Relaxed crystal structures

NiGeSb (P21/c), relaxed in r2SCAN:
{"group": "P2_1/c", "cell": {"a": 6.336, "b": 6.205, "c": 6.341, "beta": 119.99}, "sites": [["Ni", "4e", 0.2186, 0.0056, 0.0024], ["Ge", "4e", 0.1505, 0.1476, 0.313], ["Sb", "4e", 0.3433, 0.6273, 0.1957]]}

Ni9Ge4B2 (I-42m), relaxed in r2SCAN:
{"group": "I-42m", "cell": {"a": 8.724, "c": 4.285}, "sites": [["Ni", "2a", 0, 0, 0], ["Ni", "16j", 0.0773, 0.3024, 0.2485], ["Ge", "8i", 0.1544, 0.1544, 0.7081], ["B", "4c", 0, 0.5, 0]]}

Sr2NiGe3 (Fmmm), relaxed in PBEsol:
{"group": "Fmmm", "cell": {"a": 8.309, "b": 9.199, "c": 14.424}, "sites": [["Sr", "8f", 0.25, 0.25, 0.25], ["Sr", "8h", 0, 0.2468, 0], ["Ni", "8i", 0, 0, 0.3328], ["Ge", "8i", 0, 0, 0.1739], ["Ge", "16n", 0.2379, 0, 0.413]]}

Ni3RhGe2 (Pmc21), relaxed in r2SCAN:
{"group": "Pmc2_1", "cell": {"a": 3.703, "b": 7.119, "c": 5.623}, "sites": [["Ni", "2a", 0, 0.0658, 0], ["Ni", "2a", 0, 0.3026, 0.3991], ["Ni", "2b", 0.5, 0.1877, 0.6929], ["Rh", "2b", 0.5, 0.4321, 0.0859], ["Ge", "2a", 0, 0.3718, 0.8033], ["Ge", "2b", 0.5, 0.1224, 0.2858]]}

Ni2Ge (Pnma), relaxed in r2SCAN:
{"group": "Pnma", "cell": {"a": 5.096, "b": 3.788, "c": 7.184}, "sites": [["Ni", "4c", 0.0437, 0.25, 0.2072], ["Ni", "4c", 0.171, 0.25, 0.5604], ["Ge", "4c", 0.2124, 0.25, 0.8866]]}

Nb2NiGe2 (C2/m), relaxed in r2SCAN:
{"group": "C2/m", "cell": {"a": 9.733, "b": 3.77, "c": 9.325, "beta": 117.85}, "sites": [["Nb", "4i", 0.016, 0, 0.1768], ["Nb", "4i", 0.193, 0, 0.6066], ["Ni", "4i", 0.2941, 0, 0.1588], ["Ge", "4i", 0.3494, 0, 0.937], ["Ge", "4i", 0.4686, 0, 0.6146]]}

Zr2NiGe2 (C2/m), relaxed in LDA:
{"group": "C2/m", "cell": {"a": 9.754, "b": 3.897, "c": 9.538, "beta": 117.42}, "sites": [["Zr", "4i", 0.0018, 0, 0.1731], ["Zr", "4i", 0.1863, 0, 0.6057], ["Ni", "4i", 0.2842, 0, 0.1566], ["Ge", "4i", 0.3483, 0, 0.9377], ["Ge", "4i", 0.4726, 0, 0.6189]]}
